Relaxed structures from a DFT study of one Hf atom on free-standing pristine monolayer 1H-TaS2

They can include metastable forms and reference structures, such as a clean host or a free molecule. Learned potentials proposed many of the starting structures, and made any amorphous part.

A slab (HfS32Ta16, net moment 2 μB), relaxed in rev-vdW-DF2:
49
Lattice="13.3021 0 0 -6.6511 11.52 0 0 0 17" pbc="T T F"
S 6.643 3.843 6.418
S 4.978 0.934 6.481
S 8.307 0.936 6.483
S 3.3 3.851 6.48
S 9.994 3.857 6.484
S -1.665 6.718 6.536
S 1.662 6.721 6.542
S 4.965 6.737 6.478
S 8.332 6.742 6.48
S 0.001 9.602 6.539
S 1.635 0.945 6.624
S 11.664 0.947 6.63
S 0 3.811 6.564
S -3.356 9.617 6.562
S 3.35 9.614 6.564
S 6.65 9.632 6.626
Ta 3.388 1.959 8.041
Ta 6.642 1.971 8.013
Ta 9.905 1.96 8.037
Ta 5.021 4.783 8.017
Ta 8.263 4.784 8.013
Ta 6.648 7.602 8.04
Ta -1.665 4.777 8.094
Ta 1.671 4.777 8.097
Ta -3.335 7.686 8.092
Ta -0.003 7.679 8.098
Ta 3.351 7.683 8.097
Ta -1.674 10.566 8.093
Ta 1.682 10.575 8.095
Ta 0.003 1.945 8.179
Ta -4.965 10.548 8.177
Ta 4.967 10.547 8.178
S 5.032 0.984 9.615
S 8.258 0.988 9.612
S 6.646 3.842 9.607
S 3.37 3.87 9.62
S 9.924 3.874 9.61
S 1.665 6.719 9.65
S 4.985 6.667 9.622
S 8.315 6.67 9.614
S 11.422 1.086 9.746
S -0.001 3.878 9.706
S -1.671 6.716 9.652
S -3.296 9.582 9.703
S 0 9.608 9.651
S 3.292 9.581 9.706
S 1.878 1.082 9.755
S 6.653 9.353 9.75
Hf 13.297 0.001 10.582

A slab (HfS32Ta16, net moment 2 μB), relaxed in rev-vdW-DF2:
49
Lattice="13.3021 0 0 -6.6511 11.52 0 0 0 17" pbc="T T F"
S 1.669 0.96 6.28
S 4.981 0.983 6.311
S 8.302 0.967 6.284
S 0.005 3.838 6.292
S 3.337 3.835 6.295
S 6.629 3.837 6.309
S 9.97 3.837 6.293
S -1.668 6.724 6.289
S 1.668 6.719 6.294
S 4.991 6.716 6.281
S 8.301 6.718 6.299
S -3.33 9.614 6.298
S 0.001 9.609 6.293
S 11.634 0.983 6.363
S 3.304 9.596 6.362
S 6.661 9.595 6.354
Ta -1.66 4.791 7.849
Ta 0.009 7.684 7.85
Ta 0.067 1.928 7.858
Ta 3.309 1.932 7.871
Ta 6.657 1.919 7.874
Ta 9.91 1.932 7.861
Ta 1.685 4.787 7.857
Ta 4.973 4.809 7.871
Ta 8.299 4.781 7.859
Ta 3.354 7.623 7.857
Ta 6.626 7.636 7.86
Ta -3.33 7.685 7.852
Ta -4.961 10.605 7.859
Ta -1.654 10.582 7.859
Ta 1.62 10.613 7.862
Ta 4.989 10.56 7.855
S 4.979 0.977 9.43
S 3.331 3.839 9.442
S 6.633 3.841 9.432
S 0.005 3.855 9.42
S 9.972 3.855 9.423
S -1.666 6.722 9.412
S 1.654 6.711 9.418
S 8.317 6.711 9.418
S -3.315 9.603 9.419
S -0.015 9.599 9.424
S 1.672 0.964 9.459
S 8.302 0.968 9.462
S 11.639 1.069 9.498
S 4.989 6.711 9.458
S 3.232 9.548 9.5
S 6.739 9.55 9.512
Hf 4.981 10.567 10.72

A slab (HfS32Ta16, net moment 2 μB), relaxed in rev-vdW-DF2:
49
Lattice="13.3021 0 0 -6.6511 11.52 0 0 0 17" pbc="T T F"
S 9.936 3.865 6.419
S 8.27 0.952 6.482
S 11.599 0.956 6.485
S -0.018 3.877 6.483
S 6.592 3.872 6.478
S 1.629 6.735 6.538
S 4.951 6.74 6.546
S -1.679 6.761 6.482
S 8.257 6.756 6.48
S 3.294 9.622 6.534
S 1.652 0.966 6.632
S 4.927 0.965 6.627
S 3.292 3.832 6.564
S -0.065 9.637 6.562
S 6.642 9.633 6.565
S -3.361 9.652 6.623
Ta -0.106 1.984 8.038
Ta 6.683 1.982 8.041
Ta 9.932 1.991 8.014
Ta -1.745 4.801 8.014
Ta 8.312 4.799 8.017
Ta -3.362 7.627 8.04
Ta 1.622 4.794 8.096
Ta 4.966 4.793 8.097
Ta -0.04 7.707 8.093
Ta 3.286 7.707 8.1
Ta 6.642 7.703 8.097
Ta 1.621 10.58 8.092
Ta 4.971 10.593 8.095
Ta 3.293 1.966 8.178
Ta -5.042 10.564 8.179
Ta -1.676 10.565 8.177
S 8.324 1.002 9.613
S 11.55 1.007 9.611
S -0.087 3.894 9.614
S 6.662 3.889 9.624
S 9.938 3.863 9.608
S -1.695 6.69 9.613
S 4.955 6.738 9.648
S 8.277 6.687 9.621
S 1.411 1.105 9.745
S 3.291 3.898 9.707
S 1.623 6.733 9.652
S -0.005 9.603 9.703
S 3.293 9.629 9.655
S 6.584 9.601 9.706
S 5.169 1.102 9.751
S -3.358 9.372 9.754
Hf 3.287 0.022 10.581

A slab (HfS32Ta16, net moment 2 μB), relaxed in rev-vdW-DF2:
49
Lattice="13.3021 0 0 -6.6511 11.52 0 0 0 17" pbc="T T F"
S 1.614 1.308 6.111
S 5.008 1.188 6.215
S 6.324 9.375 6.187
S 0.105 9.463 6.325
S 11.587 0.989 6.425
S 3.296 3.967 6.393
S 3.248 9.584 6.436
S 8.322 1.019 6.454
S 6.664 3.933 6.535
S -0.102 3.975 6.498
S 1.589 6.717 6.489
S 4.925 6.672 6.478
S 9.941 3.917 6.557
S -1.821 6.824 6.765
S 8.384 6.807 6.757
S -3.325 9.539 7.274
Hf -5.417 10.783 7.301
Ta -1.339 10.832 7.594
Ta 3.292 2.054 7.843
Ta -0.064 2.005 7.959
Ta 6.647 1.951 8.022
Ta 1.655 4.799 8.048
Ta 3.267 7.645 8.033
Ta 1.645 10.604 7.994
Ta 4.875 10.573 7.968
Ta 9.942 1.945 8.06
Ta 4.917 4.771 8.069
Ta 6.503 7.627 8.056
Ta 0.025 7.677 8.111
Ta -1.731 4.796 8.172
Ta 8.302 4.777 8.182
Ta -3.366 7.541 8.678
S 1.637 0.877 9.364
S 6.721 9.652 9.36
S 4.897 0.933 9.511
S -0.109 9.666 9.496
Ta -3.376 10.649 9.507
S 11.642 0.944 9.55
S 8.288 0.963 9.594
S 3.268 3.749 9.594
S 0.003 3.808 9.626
S 1.653 6.701 9.649
S 4.902 6.706 9.644
S 3.287 9.602 9.57
S 6.573 3.803 9.652
S 9.95 3.788 9.719
S 8.037 6.632 9.831
S -1.487 6.632 9.855
S -3.4 8.854 10.889

A slab (HfS32Ta16, net moment 2 μB), relaxed in rev-vdW-DF2:
49
Lattice="13.3021 0 0 -6.6511 11.52 0 0 0 17" pbc="T T F"
S 6.657 8.69 6.067
S 4.713 6.603 7.238
S 8.606 6.596 7.237
Hf 6.659 10.664 7.306
S 6.667 3.782 7.383
S 4.994 0.961 7.525
S 8.334 0.96 7.527
S 0.011 3.771 7.521
S 3.295 3.802 7.487
S 10.031 3.804 7.488
S -1.599 6.703 7.48
S 1.623 6.702 7.477
S 0.011 9.627 7.53
S -3.448 9.659 7.641
S 3.468 9.671 7.639
S 1.667 0.939 7.652
S 11.651 0.94 7.653
Ta 6.662 7.435 8.325
Ta 5.039 4.783 8.931
Ta 8.292 4.786 8.937
Ta -3.226 7.661 9.008
Ta 3.247 7.675 9.005
Ta 3.354 1.951 9.122
Ta 6.663 1.96 9.05
Ta 9.972 1.957 9.125
Ta -1.618 4.777 9.072
Ta 1.642 4.785 9.069
Ta 0.013 7.692 9.083
Ta -1.651 10.603 9.102
Ta 1.662 10.598 9.103
Ta 0.007 2.039 9.233
S 6.659 9.566 9.553
Ta -4.592 10.82 9.595
Ta 4.61 10.821 9.598
S 5.126 6.835 10.308
S 8.191 6.836 10.313
S 3.4 3.942 10.593
S 6.663 3.913 10.562
S 9.925 3.945 10.6
S -1.664 6.715 10.625
S 1.692 6.713 10.625
S 5.042 1.001 10.658
S 8.286 0.998 10.66
S 0.012 3.942 10.722
S 0.009 9.626 10.651
S -3.17 9.459 10.836
S 3.189 9.459 10.837
S 1.694 1.189 10.928
S 11.628 1.187 10.933

A slab (HfS32Ta16, net moment 2 μB), relaxed in rev-vdW-DF2:
49
Lattice="13.3021 0 0 -6.6511 11.52 0 0 0 17" pbc="T T F"
S 4.982 6.723 6.419
S 4.988 0.962 6.54
S 3.316 3.814 6.48
S 6.644 3.817 6.485
S 1.637 6.732 6.48
S 8.331 6.737 6.486
S -3.329 9.6 6.538
S 0 9.601 6.54
S 3.302 9.617 6.479
S 6.669 9.621 6.479
S 1.634 0.976 6.562
S 8.339 0.974 6.564
S 11.638 0.991 6.627
S -0.028 3.826 6.626
S 10.001 3.826 6.629
S -1.662 6.69 6.563
Ta 1.729 4.838 8.04
Ta 8.246 4.838 8.038
Ta 4.976 4.851 8.014
Ta 3.358 7.663 8.016
Ta 6.599 7.666 8.014
Ta 4.987 10.481 8.041
Ta 3.312 1.929 8.094
Ta 6.671 1.934 8.096
Ta -3.326 7.658 8.095
Ta 0.008 7.659 8.096
Ta -5.002 10.566 8.093
Ta -1.66 10.556 8.099
Ta 1.686 10.563 8.096
Ta 0.023 1.907 8.176
Ta 9.954 1.908 8.178
Ta -1.663 4.825 8.179
S 4.987 0.967 9.65
S 3.37 3.864 9.617
S 6.595 3.868 9.611
S 1.706 6.75 9.62
S 4.984 6.722 9.608
S 8.262 6.754 9.609
S 3.321 9.547 9.621
S 6.652 9.549 9.617
S 11.64 0.713 9.75
S 1.693 0.942 9.704
S 8.281 0.941 9.707
S 9.759 3.966 9.749
S -1.663 6.758 9.706
S -3.334 9.597 9.651
S 0.004 9.598 9.652
S 0.215 3.962 9.751
Hf 11.637 2.881 10.581

A slab (HfS32Ta16, net moment 2 μB), relaxed in rev-vdW-DF2:
49
Lattice="13.3021 0 0 -6.6511 11.52 0 0 0 17" pbc="T T F"
S -3.314 9.562 5.545
S 4.968 0.906 5.566
S 8.29 0.955 5.64
S 3.31 3.84 5.605
S 6.674 3.78 5.633
S 8.339 6.63 5.565
S -1.69 6.706 5.568
S 1.672 6.709 5.583
S 5.025 6.662 5.594
S -0.006 9.576 5.62
S 3.3 9.557 5.599
S 6.622 9.555 5.562
S 10.015 3.751 5.704
S 11.693 0.934 5.774
S 0.022 3.721 5.846
Ta 3.488 2.001 7.117
Ta -1.601 4.869 7.116
Ta 3.359 7.616 7.143
Ta -4.985 10.258 7.139
Ta 4.924 10.507 7.144
Ta 9.964 1.752 7.212
Ta 6.595 1.885 7.203
Ta 5.035 4.773 7.187
Ta 8.28 4.812 7.195
Ta 1.646 4.887 7.182
Ta -3.372 7.645 7.153
Ta -0.02 7.641 7.158
Ta 6.727 7.583 7.154
Ta -1.706 10.548 7.16
Ta 1.646 10.544 7.188
S 1.303 1.079 7.601
S -1.698 6.739 8.739
S 5.022 6.699 8.724
S 1.687 6.769 8.748
S 3.297 9.506 8.726
S 6.621 9.531 8.718
S -0.039 9.569 8.713
S 4.914 0.913 8.777
S 8.24 0.921 8.779
S 6.683 3.787 8.767
S 10.054 3.78 8.77
S 3.39 3.86 8.844
S 8.335 6.673 8.776
S -3.346 9.563 8.756
S 11.42 0.646 8.975
S 0.047 4.27 9.015
Ta 1.518 2.493 9.42
Hf -1.393 2.612 10.064
S 0.504 1.868 11.455

A slab (HfS32Ta16, net moment 2 μB), relaxed in rev-vdW-DF2:
49
Lattice="13.3021 0 0 -6.6511 11.52 0 0 0 17" pbc="T T F"
S 11.627 0.05 6.067
S 3.036 9.483 7.239
S 6.928 9.475 7.233
Hf 11.661 2.024 7.305
S 4.991 6.662 7.382
S 4.981 0.987 7.528
S 3.318 3.842 7.525
S 6.657 3.84 7.522
S -1.663 6.65 7.519
S 1.621 6.684 7.489
S 8.356 6.681 7.482
S -3.276 9.583 7.476
S -0.054 9.582 7.477
S 1.515 1.024 7.64
S 8.433 1.027 7.634
S 9.985 3.809 7.643
S 0 3.829 7.659
Ta 4.987 10.315 8.325
Ta 3.365 7.665 8.932
Ta 6.618 7.665 8.933
Ta 4.988 4.841 9.049
Ta -4.904 10.542 9.003
Ta 1.571 10.555 9.005
Ta 3.321 1.964 9.101
Ta 6.635 1.959 9.1
Ta 1.682 4.836 9.127
Ta 8.302 4.83 9.116
Ta -3.294 7.654 9.068
Ta -0.034 7.666 9.07
Ta -1.665 10.571 9.081
Ta -1.669 4.918 9.231
S 11.639 0.927 9.551
Ta 0.385 2.187 9.601
Ta 9.588 2.174 9.584
S 3.451 9.717 10.307
S 6.516 9.714 10.31
S 4.982 0.986 10.649
S 1.726 6.828 10.596
S 4.991 6.793 10.56
S 8.251 6.819 10.593
S -3.343 9.594 10.621
S 0.014 9.594 10.624
S 3.369 3.88 10.66
S 6.613 3.88 10.655
S -1.667 6.821 10.72
S 1.803 0.815 10.835
S 8.164 0.822 10.833
S 0.019 4.075 10.933
S 9.951 4.059 10.925

A slab (HfS32Ta16, net moment 2 μB), relaxed in rev-vdW-DF2:
49
Lattice="13.3021 0 0 -6.6511 11.52 0 0 0 17" pbc="T T F"
S 11.495 0.814 5.84
S 6.622 9.396 5.797
S -3.247 9.478 5.871
S 3.237 9.472 5.921
S 5.004 0.926 5.976
S 8.281 0.954 5.986
S 8.337 6.591 6.04
S 0 9.551 5.989
S 6.643 3.846 6.121
S 3.277 3.91 6.093
S -1.63 6.636 6.116
S 4.975 6.608 6.06
S 1.595 6.65 6.109
S 10.072 3.859 6.151
S -0.024 3.564 6.762
S 1.49 0.94 6.889
Ta -4.979 10.17 7.346
Ta 4.98 10.444 7.283
Ta 9.97 1.882 7.463
Ta 3.492 2.034 7.533
Ta -1.671 10.541 7.531
Ta 1.633 10.521 7.536
Ta 6.674 1.914 7.609
Ta -3.339 7.623 7.601
Ta 3.343 7.636 7.588
Ta 6.652 7.556 7.563
Ta -0.028 7.728 7.65
Ta 4.946 4.75 7.707
Ta 8.316 4.793 7.689
Ta 1.714 4.941 7.825
Ta -1.696 4.939 7.851
S 11.894 0.966 8.802
Ta 0.879 2.304 8.828
S 6.637 9.623 8.986
S 3.409 9.668 9.035
S 4.96 0.903 9.134
S 8.39 0.926 9.113
S -3.379 9.662 9.081
S 6.637 3.789 9.225
S 5 6.732 9.195
S 8.301 6.717 9.205
S 0.002 9.669 9.153
S 9.967 3.735 9.318
S -1.725 6.902 9.293
S 1.707 6.9 9.258
S 3.164 3.647 9.378
S -0.049 4.492 9.723
Hf -1.342 2.608 10.512
S 0.75 1.653 11.203

A slab (HfS32Ta16, net moment 2 μB), relaxed in rev-vdW-DF2:
49
Lattice="13.3021 0 0 -6.6511 11.52 0 0 0 17" pbc="T T F"
S -0.055 4.189 6.113
S 11.304 0.739 6.188
S 3.338 4.077 6.212
S 5.088 0.825 6.323
S 8.228 0.947 6.435
S 9.92 3.873 6.426
S 1.625 6.851 6.393
S 6.654 3.902 6.452
S 4.995 6.82 6.532
S -1.77 6.856 6.499
S -0.082 9.599 6.488
S 3.253 9.557 6.477
S 8.273 6.801 6.557
S -3.491 9.707 6.763
S 6.713 9.693 6.757
S 1.658 0.904 7.273
Hf -0.435 2.145 7.306
Ta 3.645 2.198 7.585
Ta 1.622 4.938 7.843
Ta 9.853 1.936 7.967
Ta 6.627 1.968 7.994
Ta 4.98 4.838 8.018
Ta -1.731 4.886 7.961
Ta -0.016 7.682 8.049
Ta 1.593 10.528 8.032
Ta 8.273 4.828 8.06
Ta 3.247 7.656 8.068
Ta 4.832 10.51 8.055
Ta -1.645 10.559 8.11
Ta -3.399 7.68 8.171
Ta 6.633 7.662 8.18
Ta -5.035 10.426 8.678
S 11.694 1.014 9.361
S -0.029 3.757 9.368
S 4.868 1.03 9.493
Ta 1.615 2.014 9.506
S 3.232 3.82 9.506
S 8.266 0.965 9.571
S 6.617 3.847 9.593
S 9.972 3.827 9.551
S 1.599 6.634 9.594
S -1.666 6.691 9.627
S 4.904 6.689 9.649
S 3.231 9.59 9.643
S 8.28 6.672 9.718
S -0.019 9.585 9.65
S 6.366 9.516 9.829
S -3.158 9.516 9.855
S 1.577 0.217 10.887
